Relaxed structures from a DFT study of the etch step (*Si)2(*SiH)SiBr + H2O(g) → (*Si)2SiBr(OH) + *SiH2 (H2O breaking the Si-Si dimer bond) on Si(100)-(2×1), with one H on each dimer atom

They can include metastable forms, forms that only their symmetry keeps from distorting, and reference structures, such as a clean host or a free molecule. Many lattices were held, and may come from another functional. Learned potentials proposed many of the starting structures, and made any amorphous part.

A slab (1 Br, 23 H and 56 Si atoms), relaxed in r2SCAN+rVV10 with the first 32 atoms held:
80
Lattice="10.8715 0 0 0 10.8715 0 0 0 22.5" pbc="T T F"
H 0.806 0.806 6.005
H 6.239 0.804 6
H 1.912 1.912 6.005
H 7.35 1.914 6
H 3.524 3.524 6.005
H 8.957 3.522 6
H 4.63 4.63 6.005
H 10.068 4.632 6
H 0.804 6.239 6
H 6.242 6.242 6.005
H 7.348 7.348 6.005
H 1.914 7.35 6
H 3.522 8.957 6
H 8.959 8.959 6.005
H 4.632 10.068 6
H 10.066 10.066 6.005
Si 0 0 6.928
Si 5.436 0 6.928
Si 2.718 2.718 6.928
Si 8.154 2.718 6.928
Si 0 5.436 6.928
Si 5.436 5.436 6.928
Si 2.718 8.154 6.928
Si 8.154 8.154 6.928
Si 4.077 1.359 8.287
Si 9.513 1.359 8.287
Si 1.359 4.077 8.287
Si 6.795 4.077 8.287
Si 4.077 6.795 8.287
Si 9.513 6.795 8.287
Si 1.359 9.513 8.287
Si 6.795 9.513 8.287
Si 8.131 0.022 9.643
Si 5.461 2.692 9.641
Si 10.848 2.742 9.642
Si 8.176 5.413 9.641
Si 2.694 5.459 9.642
Si 0.022 8.131 9.642
Si 5.412 8.177 9.642
Si 2.741 10.849 9.641
Si 1.358 1.358 10.914
Si 4.077 4.075 10.91
Si 6.796 6.796 10.914
Si 9.512 9.511 10.917
Si 6.796 1.358 11.084
Si 9.51 4.077 11.08
Si 1.358 6.796 11.081
Si 4.076 9.514 11.081
Si 0.001 -0.001 12.229
Si 2.724 2.714 12.226
Si 5.439 5.43 12.224
Si 8.154 8.152 12.233
Si 8.156 2.716 12.483
Si 10.865 5.44 12.478
Si 2.713 8.16 12.479
Si 5.437 10.869 12.484
Si 9.592 1.28 13.721
Si 4 1.432 13.723
Si 1.422 3.993 13.706
Si 6.721 4.153 13.721
Si 4.159 6.728 13.705
Si 9.435 6.872 13.727
Si 6.871 9.432 13.725
Si 1.28 9.591 13.725
Si 2.21 0.508 14.943
Si 0.507 2.21 14.943
Si 4.933 3.222 14.935
Si 3.227 4.925 14.889
Si 7.645 5.941 14.943
Si 5.942 7.643 14.943
Si 10.366 8.66 14.945
Si 8.662 10.363 14.939
H 2.589 0.133 16.336
H 0.129 2.598 16.332
H 5.28 2.876 16.344
H 8.022 5.561 16.335
H 5.552 8.019 16.332
H 10.741 8.286 16.339
H 8.284 10.744 16.332
Br 2.62 5.52 16.975

A slab (1 Br, 25 H, 1 O and 56 Si atoms), relaxed in r2SCAN+rVV10 with the first 32 atoms held:
83
Lattice="10.8715 0 0 0 10.8715 0 0 0 25" pbc="T T F"
H 0.806 0.806 6.005
H 6.239 0.804 6
H 1.912 1.912 6.005
H 7.35 1.914 6
H 3.524 3.524 6.005
H 8.957 3.522 6
H 4.63 4.63 6.005
H 10.068 4.632 6
H 0.804 6.239 6
H 6.242 6.242 6.005
H 7.348 7.348 6.005
H 1.914 7.35 6
H 3.522 8.957 6
H 8.959 8.959 6.005
H 4.632 10.068 6
H 10.066 10.066 6.005
Si 0 0 6.928
Si 5.436 0 6.928
Si 2.718 2.718 6.928
Si 8.154 2.718 6.928
Si 0 5.436 6.928
Si 5.436 5.436 6.928
Si 2.718 8.154 6.928
Si 8.154 8.154 6.928
Si 4.077 1.359 8.287
Si 9.513 1.359 8.287
Si 1.359 4.077 8.287
Si 6.795 4.077 8.287
Si 4.077 6.795 8.287
Si 9.513 6.795 8.287
Si 1.359 9.513 8.287
Si 6.795 9.513 8.287
Si 8.128 0.024 9.642
Si 5.459 2.692 9.643
Si 10.851 2.741 9.644
Si 8.179 5.412 9.639
Si 2.695 5.456 9.642
Si 0.022 8.129 9.641
Si 5.412 8.18 9.642
Si 2.741 10.853 9.642
Si 1.361 1.362 10.921
Si 4.074 4.07 10.915
Si 6.8 6.798 10.908
Si 9.511 9.512 10.912
Si 6.794 1.359 11.087
Si 9.511 4.074 11.082
Si 1.357 6.79 11.08
Si 4.077 9.52 11.08
Si 10.869 -0.001 12.225
Si 2.724 2.714 12.248
Si 5.444 5.43 12.212
Si 8.154 8.153 12.23
Si 5.432 0.004 12.492
Si 8.157 2.714 12.485
Si 10.867 5.433 12.485
Si 2.711 8.163 12.468
Si 9.597 1.283 13.722
Si 1.415 3.986 13.735
Si 6.72 4.156 13.715
Si 4.167 6.737 13.681
Si 9.435 6.873 13.725
Si 6.872 9.436 13.721
Si 1.282 9.594 13.713
Si 3.995 1.428 13.753
Si 4.935 3.234 14.944
Si 3.234 4.948 14.875
Si 7.642 5.944 14.937
Si 5.94 7.646 14.935
Si 10.37 8.662 14.937
Si 8.666 10.363 14.934
Si 2.205 0.486 14.969
Si 0.507 2.191 14.973
H 2.577 0.024 16.332
H 0.085 2.579 16.347
H 5.33 2.914 16.348
H 8.004 5.563 16.334
H 5.547 8.017 16.325
H 10.745 8.288 16.331
H 8.286 10.741 16.328
Br 2.66 5.738 16.933
O 2.696 2.424 17.492
H 2.571 3.373 17.637
H 3.609 2.263 17.751

A slab (1 Br, 25 H, 1 O and 56 Si atoms), relaxed in r2SCAN+rVV10 with the first 32 atoms held:
83
Lattice="10.8715 0 0 0 10.8715 0 0 0 25" pbc="T T F"
H 0.806 0.806 6.005
H 6.239 0.804 6
H 1.912 1.912 6.005
H 7.35 1.914 6
H 3.524 3.524 6.005
H 8.957 3.522 6
H 4.63 4.63 6.005
H 10.068 4.632 6
H 0.804 6.239 6
H 6.242 6.242 6.005
H 7.348 7.348 6.005
H 1.914 7.35 6
H 3.522 8.957 6
H 8.959 8.959 6.005
H 4.632 10.068 6
H 10.066 10.066 6.005
Si 0 0 6.928
Si 5.436 0 6.928
Si 2.718 2.718 6.928
Si 8.154 2.718 6.928
Si 0 5.436 6.928
Si 5.436 5.436 6.928
Si 2.718 8.154 6.928
Si 8.154 8.154 6.928
Si 4.077 1.359 8.287
Si 9.513 1.359 8.287
Si 1.359 4.077 8.287
Si 6.795 4.077 8.287
Si 4.077 6.795 8.287
Si 9.513 6.795 8.287
Si 1.359 9.513 8.287
Si 6.795 9.513 8.287
Si 8.133 0.02 9.642
Si 5.459 2.693 9.64
Si 10.85 2.743 9.643
Si 8.179 5.412 9.642
Si 2.691 5.459 9.642
Si 0.021 8.129 9.642
Si 5.414 8.175 9.64
Si 2.739 10.853 9.643
Si 1.36 1.366 10.921
Si 4.074 4.075 10.911
Si 6.803 6.8 10.911
Si 9.509 9.508 10.917
Si 6.798 1.359 11.079
Si 9.519 4.079 11.083
Si 1.348 6.787 11.083
Si 4.076 9.511 11.075
Si 2.719 2.729 12.244
Si 5.443 5.43 12.211
Si 8.164 8.143 12.241
Si 0.001 10.869 12.224
Si 8.161 2.718 12.477
Si 10.861 5.44 12.502
Si 2.707 8.153 12.468
Si 5.441 10.863 12.47
Si 9.59 1.275 13.716
Si 4.006 1.417 13.709
Si 6.727 4.157 13.705
Si 4.16 6.731 13.688
Si 6.872 9.433 13.716
Si 1.273 9.578 13.716
Si 1.417 4.002 13.752
Si 9.427 6.863 13.76
Si 2.224 0.482 14.932
Si 0.52 2.178 14.939
Si 4.958 3.195 14.913
Si 3.278 4.908 14.883
Si 5.927 7.652 14.931
Si 8.658 10.364 14.938
Si 7.616 5.946 14.953
Si 10.361 8.662 14.954
H 2.601 0.107 16.326
H 0.143 2.51 16.348
H 5.302 2.861 16.326
O 10.559 5.409 16.308
H 5.523 8.032 16.315
H 8.277 10.754 16.328
H 7.91 5.558 16.359
H 10.754 8.325 16.351
H 10.335 4.532 16.639
H 0.585 5.561 16.638
Br 2.932 5.508 17.056

A slab (1 Br, 25 H, 1 O and 56 Si atoms), relaxed in r2SCAN+rVV10 with the first 32 atoms held:
83
Lattice="10.8715 0 0 0 10.8715 0 0 0 25" pbc="T T F"
H 0.806 0.806 6.005
H 6.239 0.804 6
H 1.912 1.912 6.005
H 7.35 1.914 6
H 3.524 3.524 6.005
H 8.957 3.522 6
H 4.63 4.63 6.005
H 10.068 4.632 6
H 0.804 6.239 6
H 6.242 6.242 6.005
H 7.348 7.348 6.005
H 1.914 7.35 6
H 3.522 8.957 6
H 8.959 8.959 6.005
H 4.632 10.068 6
H 10.066 10.066 6.005
Si 0 0 6.928
Si 5.436 0 6.928
Si 2.718 2.718 6.928
Si 8.154 2.718 6.928
Si 0 5.436 6.928
Si 5.436 5.436 6.928
Si 2.718 8.154 6.928
Si 8.154 8.154 6.928
Si 4.077 1.359 8.287
Si 9.513 1.359 8.287
Si 1.359 4.077 8.287
Si 6.795 4.077 8.287
Si 4.077 6.795 8.287
Si 9.513 6.795 8.287
Si 1.359 9.513 8.287
Si 6.795 9.513 8.287
Si 8.131 0.025 9.642
Si 5.462 2.694 9.642
Si 10.846 2.742 9.642
Si 8.173 5.414 9.642
Si 2.697 5.459 9.642
Si 0.024 8.131 9.642
Si 5.412 8.175 9.644
Si 2.742 10.846 9.639
Si 1.356 1.353 10.907
Si 4.083 4.079 10.914
Si 6.793 6.793 10.921
Si 9.511 9.512 10.913
Si 6.796 1.36 11.085
Si 9.505 4.076 11.08
Si 1.364 6.798 11.08
Si 4.077 9.512 11.082
Si 2.723 2.71 12.211
Si 5.44 5.429 12.245
Si 8.154 8.155 12.227
Si 0.001 10.869 12.228
Si 8.151 2.72 12.491
Si 10.863 5.444 12.467
Si 2.719 8.157 12.488
Si 5.44 10.867 12.481
Si 9.591 1.279 13.719
Si 3.999 1.432 13.711
Si 1.417 3.988 13.682
Si 6.727 4.159 13.75
Si 4.168 6.736 13.732
Si 9.433 6.872 13.714
Si 6.87 9.429 13.723
Si 1.28 9.591 13.727
Si 2.212 0.512 14.937
Si 0.508 2.212 14.933
Si 4.921 3.217 14.94
Si 3.208 4.918 14.876
Si 10.363 8.657 14.94
Si 8.661 10.362 14.937
Si 7.667 5.947 14.968
Si 5.961 7.644 14.97
H 2.596 0.152 16.334
H 0.137 2.607 16.322
H 5.24 2.817 16.342
H 8.129 5.57 16.331
H 5.569 8.063 16.343
H 10.738 8.279 16.333
H 8.282 10.748 16.329
Br 2.439 5.489 16.941
O 5.755 5.447 17.538
H 4.8 5.544 17.662
H 5.929 4.527 17.766

A slab (1 Br, 25 H, 1 O and 56 Si atoms), relaxed in r2SCAN+rVV10 with the first 32 atoms held:
83
Lattice="10.8715 0 0 0 10.8715 0 0 0 25" pbc="T T F"
H 0.806 0.806 6.005
H 6.239 0.804 6
H 1.912 1.912 6.005
H 7.35 1.914 6
H 3.524 3.524 6.005
H 8.957 3.522 6
H 4.63 4.63 6.005
H 10.068 4.632 6
H 0.804 6.239 6
H 6.242 6.242 6.005
H 7.348 7.348 6.005
H 1.914 7.35 6
H 3.522 8.957 6
H 8.959 8.959 6.005
H 4.632 10.068 6
H 10.066 10.066 6.005
Si 0 0 6.928
Si 5.436 0 6.928
Si 2.718 2.718 6.928
Si 8.154 2.718 6.928
Si 0 5.436 6.928
Si 5.436 5.436 6.928
Si 2.718 8.154 6.928
Si 8.154 8.154 6.928
Si 4.077 1.359 8.287
Si 9.513 1.359 8.287
Si 1.359 4.077 8.287
Si 6.795 4.077 8.287
Si 4.077 6.795 8.287
Si 9.513 6.795 8.287
Si 1.359 9.513 8.287
Si 6.795 9.513 8.287
Si 8.13 0.025 9.642
Si 5.461 2.695 9.643
Si 10.846 2.743 9.641
Si 8.172 5.414 9.642
Si 2.697 5.459 9.643
Si 0.024 8.131 9.642
Si 5.412 8.175 9.644
Si 2.742 10.846 9.64
Si 1.357 1.355 10.907
Si 4.082 4.079 10.916
Si 6.792 6.794 10.921
Si 9.511 9.513 10.912
Si 6.795 1.361 11.086
Si 9.506 4.077 11.08
Si 1.364 6.798 11.081
Si 4.077 9.513 11.083
Si 2.723 2.71 12.215
Si 5.44 5.429 12.246
Si 8.152 8.157 12.226
Si 0.002 10.869 12.225
Si 8.15 2.721 12.492
Si 10.864 5.444 12.469
Si 2.719 8.158 12.489
Si 5.438 10.869 12.483
Si 9.592 1.281 13.715
Si 3.997 1.434 13.716
Si 1.418 3.989 13.686
Si 4.169 6.736 13.733
Si 9.432 6.875 13.712
Si 6.87 9.43 13.723
Si 1.279 9.591 13.725
Si 6.726 4.158 13.753
Si 2.208 0.51 14.939
Si 0.505 2.212 14.935
Si 4.923 3.216 14.947
Si 3.211 4.92 14.879
Si 10.362 8.658 14.939
Si 8.663 10.365 14.934
Si 7.667 5.951 14.964
Si 5.96 7.648 14.973
H 2.586 0.138 16.334
H 0.125 2.607 16.322
H 5.247 2.816 16.348
H 8.136 5.576 16.325
H 5.568 8.063 16.346
H 10.734 8.278 16.333
H 8.29 10.756 16.325
Br 2.446 5.511 16.941
O 5.767 5.455 17.495
H 4.814 5.401 17.654
H 6.119 4.621 17.821

A slab (1 Br, 25 H, 1 O and 56 Si atoms), relaxed in r2SCAN+rVV10 with the first 32 atoms held:
83
Lattice="10.8715 0 0 0 10.8715 0 0 0 25" pbc="T T F"
H 0.806 0.806 6.005
H 6.239 0.804 6
H 1.912 1.912 6.005
H 7.35 1.914 6
H 3.524 3.524 6.005
H 8.957 3.522 6
H 4.63 4.63 6.005
H 10.068 4.632 6
H 0.804 6.239 6
H 6.242 6.242 6.005
H 7.348 7.348 6.005
H 1.914 7.35 6
H 3.522 8.957 6
H 8.959 8.959 6.005
H 4.632 10.068 6
H 10.066 10.066 6.005
Si 0 0 6.928
Si 5.436 0 6.928
Si 2.718 2.718 6.928
Si 8.154 2.718 6.928
Si 0 5.436 6.928
Si 5.436 5.436 6.928
Si 2.718 8.154 6.928
Si 8.154 8.154 6.928
Si 4.077 1.359 8.287
Si 9.513 1.359 8.287
Si 1.359 4.077 8.287
Si 6.795 4.077 8.287
Si 4.077 6.795 8.287
Si 9.513 6.795 8.287
Si 1.359 9.513 8.287
Si 6.795 9.513 8.287
Si 8.132 0.021 9.642
Si 5.459 2.693 9.641
Si 10.85 2.743 9.643
Si 8.179 5.412 9.642
Si 2.691 5.459 9.642
Si 0.021 8.13 9.642
Si 5.413 8.176 9.64
Si 2.739 10.853 9.643
Si 1.36 1.367 10.922
Si 4.072 4.074 10.911
Si 6.802 6.799 10.912
Si 9.511 9.509 10.917
Si 6.799 1.36 11.08
Si 9.519 4.08 11.083
Si 1.348 6.788 11.082
Si 4.075 9.511 11.076
Si 2.718 2.728 12.246
Si 5.442 5.429 12.212
Si 8.163 8.145 12.24
Si 0.002 10.869 12.226
Si 8.164 2.719 12.478
Si 10.861 5.441 12.503
Si 2.705 8.153 12.468
Si 5.441 10.865 12.471
Si 9.592 1.277 13.719
Si 4.005 1.419 13.712
Si 6.728 4.157 13.707
Si 4.16 6.731 13.687
Si 6.871 9.435 13.715
Si 1.275 9.579 13.718
Si 1.417 4.002 13.753
Si 9.426 6.866 13.758
Si 2.224 0.482 14.934
Si 0.522 2.178 14.942
Si 4.958 3.199 14.914
Si 3.276 4.911 14.881
Si 7.618 5.949 14.949
Si 5.926 7.653 14.929
Si 8.659 10.365 14.938
Si 10.361 8.663 14.952
H 2.6 0.105 16.328
H 5.299 2.868 16.328
O 10.55 5.406 16.296
H 5.524 8.031 16.314
H 10.751 8.321 16.349
H 8.279 10.754 16.328
H 0.146 2.515 16.35
H 7.912 5.562 16.355
H 0.588 5.549 16.601
H 10.309 4.555 16.677
Br 2.919 5.519 17.052

A slab (1 Br, 25 H, 1 O and 56 Si atoms), relaxed in r2SCAN+rVV10 with the first 32 atoms held:
83
Lattice="10.8715 0 0 0 10.8715 0 0 0 25" pbc="T T F"
H 0.806 0.806 6.005
H 6.239 0.804 6
H 1.912 1.912 6.005
H 7.35 1.914 6
H 3.524 3.524 6.005
H 8.957 3.522 6
H 4.63 4.63 6.005
H 10.068 4.632 6
H 0.804 6.239 6
H 6.242 6.242 6.005
H 7.348 7.348 6.005
H 1.914 7.35 6
H 3.522 8.957 6
H 8.959 8.959 6.005
H 4.632 10.068 6
H 10.066 10.066 6.005
Si 0 0 6.928
Si 5.436 0 6.928
Si 2.718 2.718 6.928
Si 8.154 2.718 6.928
Si 0 5.436 6.928
Si 5.436 5.436 6.928
Si 2.718 8.154 6.928
Si 8.154 8.154 6.928
Si 4.077 1.359 8.287
Si 9.513 1.359 8.287
Si 1.359 4.077 8.287
Si 6.795 4.077 8.287
Si 4.077 6.795 8.287
Si 9.513 6.795 8.287
Si 1.359 9.513 8.287
Si 6.795 9.513 8.287
Si 8.128 0.025 9.644
Si 0 2.734 9.643
Si 5.46 2.694 9.644
Si 8.162 5.419 9.638
Si 2.692 5.461 9.646
Si 0.019 8.134 9.64
Si 5.421 8.152 9.644
Si 2.735 10.863 9.636
Si 4.077 4.077 10.917
Si 9.509 9.512 10.916
Si 1.391 1.378 10.954
Si 9.522 4.087 11.034
Si 6.775 6.76 10.96
Si 4.07 9.506 11.031
Si 6.795 1.362 11.087
Si 1.352 6.801 11.08
Si 0.004 0.007 12.224
Si 8.147 8.146 12.231
Si 2.763 2.751 12.294
Si 5.4 5.388 12.301
Si 8.186 2.754 12.438
Si 2.703 8.194 12.45
Si 5.406 10.84 12.436
Si 10.836 5.448 12.458
Si 9.587 1.303 13.689
Si 4.031 1.391 13.741
Si 1.376 4.019 13.709
Si 4.133 6.793 13.704
Si 9.425 6.881 13.737
Si 6.85 9.437 13.694
Si 1.268 9.598 13.728
Si 6.763 4.122 13.751
Si 2.205 0.507 14.948
Si 0.495 2.21 14.939
Si 5.941 7.659 14.946
Si 10.317 8.709 14.928
Si 8.63 10.397 14.887
H 6.778 1.356 14.959
Si 5.729 2.421 15
Si 2.839 5.33 14.984
Si 7.641 5.948 14.96
O 3.941 4.417 15.812
H 2.56 0.133 16.349
H 0.112 2.588 16.332
H 5.556 8.047 16.334
H 8.28 10.752 16.293
H 8.018 5.595 16.36
H 10.599 8.443 16.362
H 5.502 2.62 16.452
H 3.629 3.956 16.598
Br 1.65 6.375 16.574

A slab (1 Br, 25 H, 1 O and 56 Si atoms), relaxed in r2SCAN+rVV10 with the first 32 atoms held:
83
Lattice="10.8715 0 0 0 10.8715 0 0 0 25" pbc="T T F"
H 0.806 0.806 6.005
H 6.239 0.804 6
H 1.912 1.912 6.005
H 7.35 1.914 6
H 3.524 3.524 6.005
H 8.957 3.522 6
H 4.63 4.63 6.005
H 10.068 4.632 6
H 0.804 6.239 6
H 6.242 6.242 6.005
H 7.348 7.348 6.005
H 1.914 7.35 6
H 3.522 8.957 6
H 8.959 8.959 6.005
H 4.632 10.068 6
H 10.066 10.066 6.005
Si 0 0 6.928
Si 5.436 0 6.928
Si 2.718 2.718 6.928
Si 8.154 2.718 6.928
Si 0 5.436 6.928
Si 5.436 5.436 6.928
Si 2.718 8.154 6.928
Si 8.154 8.154 6.928
Si 4.077 1.359 8.287
Si 9.513 1.359 8.287
Si 1.359 4.077 8.287
Si 6.795 4.077 8.287
Si 4.077 6.795 8.287
Si 9.513 6.795 8.287
Si 1.359 9.513 8.287
Si 6.795 9.513 8.287
Si 8.128 0.026 9.644
Si 0.002 2.733 9.643
Si 5.46 2.693 9.644
Si 8.162 5.418 9.637
Si 2.693 5.461 9.645
Si 0.019 8.134 9.639
Si 5.421 8.152 9.644
Si 2.736 10.863 9.637
Si 4.076 4.077 10.918
Si 9.51 9.514 10.916
Si 1.394 1.379 10.957
Si 9.519 4.083 11.031
Si 6.775 6.76 10.958
Si 4.071 9.506 11.032
Si 6.794 1.361 11.088
Si 1.353 6.802 11.078
Si 0.006 0.006 12.226
Si 8.147 8.147 12.228
Si 2.766 2.751 12.3
Si 5.402 5.387 12.299
Si 8.187 2.75 12.439
Si 10.832 5.448 12.448
Si 2.705 8.194 12.449
Si 5.405 10.84 12.44
Si 9.589 1.3 13.692
Si 1.364 4.02 13.703
Si 6.762 4.119 13.75
Si 4.131 6.788 13.702
Si 9.426 6.879 13.73
Si 6.852 9.436 13.695
Si 1.272 9.599 13.729
Si 4.034 1.39 13.751
H 6.794 1.36 14.939
Si 0.495 2.21 14.941
Si 5.941 7.656 14.941
Si 10.324 8.699 14.926
Si 8.636 10.389 14.891
Si 2.205 0.509 14.953
Si 5.736 2.417 15.005
Si 2.842 5.31 14.973
Si 7.643 5.946 14.953
O 3.871 4.275 15.756
H 0.11 2.593 16.332
H 5.557 8.04 16.332
H 8.284 10.743 16.297
H 2.555 0.131 16.354
H 8.019 5.596 16.355
H 10.616 8.41 16.355
H 5.545 2.611 16.463
Br 1.77 6.386 16.626
H 3.874 4.297 16.717

A slab (1 Br, 25 H, 1 O and 56 Si atoms), relaxed in r2SCAN+rVV10 with the first 32 atoms held:
83
Lattice="10.8715 0 0 0 10.8715 0 0 0 25" pbc="T T F"
H 0.806 0.806 6.006
H 6.239 0.804 6
H 1.912 1.912 6.006
H 7.35 1.914 6
H 3.524 3.524 6.006
H 8.957 3.522 6
H 4.63 4.63 6.006
H 10.068 4.632 6
H 0.804 6.239 6
H 6.242 6.242 6.006
H 7.348 7.348 6.006
H 1.914 7.35 6
H 3.522 8.957 6
H 8.959 8.959 6.006
H 4.632 10.068 6
H 10.066 10.066 6.006
Si 0 0 6.928
Si 5.436 0 6.928
Si 2.718 2.718 6.928
Si 8.154 2.718 6.928
Si 0 5.436 6.928
Si 5.436 5.436 6.928
Si 2.718 8.154 6.928
Si 8.154 8.154 6.928
Si 4.077 1.359 8.287
Si 9.513 1.359 8.287
Si 1.359 4.077 8.287
Si 6.795 4.077 8.287
Si 4.077 6.795 8.287
Si 9.513 6.795 8.287
Si 1.359 9.513 8.287
Si 6.795 9.513 8.287
Si 8.128 0.026 9.645
Si 0.002 2.733 9.644
Si 5.46 2.693 9.645
Si 8.163 5.419 9.636
Si 2.692 5.462 9.646
Si 0.02 8.134 9.64
Si 5.42 8.153 9.644
Si 2.735 10.862 9.639
Si 4.076 4.077 10.918
Si 9.511 9.514 10.917
Si 1.393 1.378 10.96
Si 9.519 4.084 11.031
Si 6.775 6.761 10.956
Si 4.068 9.503 11.036
Si 6.793 1.361 11.088
Si 1.354 6.803 11.081
Si 0.007 0.005 12.23
Si 8.146 8.147 12.228
Si 2.766 2.751 12.301
Si 5.402 5.39 12.297
Si 8.187 2.749 12.438
Si 10.832 5.449 12.45
Si 5.402 10.841 12.44
Si 2.706 8.189 12.461
Si 9.588 1.301 13.694
Si 1.36 4.017 13.702
Si 6.762 4.122 13.744
Si 4.132 6.775 13.713
Si 9.427 6.882 13.731
Si 6.85 9.437 13.693
Si 1.271 9.598 13.737
Si 4.031 1.39 13.753
Si 0.493 2.21 14.945
Si 5.943 7.656 14.942
Si 10.317 8.705 14.93
Si 8.63 10.393 14.89
Si 2.204 0.51 14.96
H 6.798 1.374 14.955
Si 5.732 2.422 15.001
Si 2.822 5.306 14.985
Si 7.645 5.946 14.952
O 3.74 4.203 15.807
H 0.106 2.597 16.334
H 5.564 8.038 16.335
H 8.277 10.746 16.296
H 2.556 0.134 16.36
H 8.02 5.591 16.353
H 10.589 8.424 16.363
H 5.538 2.645 16.455
H 4.167 4.501 16.617
Br 1.768 6.474 16.586
